Relaxed crystal structures

Ba2YBiO6 (Fm-3m), relaxed in r2SCANh:
{"group": "Fm-3m", "cell": {"a": 8.578}, "sites": [["Ba", "8c", 0.25, 0.25, 0.25], ["Y", "4a", 0, 0, 0], ["Bi", "4b", 0.5, 0.5, 0.5], ["O", "24e", 0.2577, 0, 0]]}

Ba2LaBiO6 (Fm-3m), relaxed in r2SCANh:
{"group": "Fm-3m", "cell": {"a": 8.818}, "sites": [["Ba", "8c", 0.25, 0.25, 0.25], ["La", "4a", 0, 0, 0], ["Bi", "4b", 0.5, 0.5, 0.5], ["O", "24e", 0.2642, 0, 0]]}

BaBiO3 (Fm-3m), relaxed in r2SCANh:
{"group": "Fm-3m", "cell": {"a": 8.715}, "sites": [["Ba", "8c", 0.25, 0.25, 0.25], ["Bi", "4a", 0, 0, 0], ["Bi", "4b", 0.5, 0.5, 0.5], ["O", "24e", 0.2595, 0, 0]]}

Ba2BiTaO6 (Fm-3m), relaxed in r2SCANh:
{"group": "Fm-3m", "cell": {"a": 8.587}, "sites": [["Ba", "8c", 0.25, 0.25, 0.25], ["Bi", "4a", 0, 0, 0], ["Ta", "4b", 0.5, 0.5, 0.5], ["O", "24e", 0.2691, 0, 0]]}

Ba2AcBiO6 (Fm-3m), relaxed in r2SCANh:
{"group": "Fm-3m", "cell": {"a": 8.948}, "sites": [["Ba", "8c", 0.25, 0.25, 0.25], ["Ac", "4a", 0, 0, 0], ["Bi", "4b", 0.5, 0.5, 0.5], ["O", "24e", 0.2675, 0, 0]]}

Ra2AcBiO6 (Fm-3m), relaxed in PBEsol:
{"group": "Fm-3m", "cell": {"a": 8.982}, "sites": [["Ra", "8c", 0.25, 0.25, 0.25], ["Ac", "4a", 0, 0, 0], ["Bi", "4b", 0.5, 0.5, 0.5], ["O", "24e", 0.2655, 0, 0]]}

CsBiTh2O6 (Fm-3m), relaxed in r2SCANh:
{"group": "Fm-3m", "cell": {"a": 9.113}, "sites": [["Cs", "4a", 0, 0, 0], ["Bi", "4b", 0.5, 0.5, 0.5], ["Th", "8c", 0.25, 0.25, 0.25], ["O", "24d", 0, 0.25, 0.25]]}
